Relaxed crystal structures

Ca2IrH6 (Fm-3m), relaxed in r2SCAN:
{"group": "Fm-3m", "cell": {"a": 7.229}, "sites": [["Ca", "8c", 0.25, 0.25, 0.25], ["Ir", "4a", 0, 0, 0], ["H", "24e", 0.2357, 0, 0]]}

Ca2PdH6 (Fm-3m), relaxed in r2SCAN:
{"group": "Fm-3m", "cell": {"a": 7.202}, "sites": [["Ca", "8c", 0.25, 0.25, 0.25], ["Pd", "4a", 0, 0, 0], ["H", "24e", 0.2444, 0, 0]]}

Ca2ReH6 (Fm-3m), relaxed in r2SCAN:
{"group": "Fm-3m", "cell": {"a": 7.322}, "sites": [["Ca", "8c", 0.25, 0.25, 0.25], ["Re", "4a", 0, 0, 0], ["H", "24e", 0.241, 0, 0]]}

Ca2NiH6 (Fm-3m), relaxed in r2SCAN:
{"group": "Fm-3m", "cell": {"a": 7.001}, "sites": [["Ca", "8c", 0.25, 0.25, 0.25], ["Ni", "4a", 0, 0, 0], ["H", "24e", 0.2346, 0, 0]]}

Ca2CuH6 (Fm-3m), relaxed in r2SCAN:
{"group": "Fm-3m", "cell": {"a": 7.02}, "sites": [["Ca", "8c", 0.25, 0.25, 0.25], ["Cu", "4a", 0, 0, 0], ["H", "24e", 0.2422, 0, 0]]}

Ca2RhH6 (P4mm), relaxed in r2SCAN:
{"group": "P4mm", "cell": {"a": 5.048, "c": 7.409}, "sites": [["Ca", "2c", 0.5, 0, 0.26], ["Ca", "2c", 0.5, 0, 0.7471], ["Rh", "1a", 0, 0, 0.0175], ["Rh", "1b", 0.5, 0.5, 0.4998], ["H", "4d", 0.2334, 0.2334, 0.005], ["H", "1a", 0, 0, 0.2553], ["H", "1a", 0, 0, 0.7764], ["H", "4d", 0.2674, 0.2674, 0.5144], ["H", "1b", 0.5, 0.5, 0.2621], ["H", "1a", 0, 0, 0.6347]]}

Ca2RhH6 (P-3m1), relaxed in r2SCAN:
{"group": "P-3m1", "cell": {"a": 4.932, "c": 4.402}, "sites": [["Ca", "2d", "1/3", "2/3", 0.7541], ["Rh", "1a", 0, 0, 0], ["H", "6i", 0.165, 0.835, 0.2205]]}
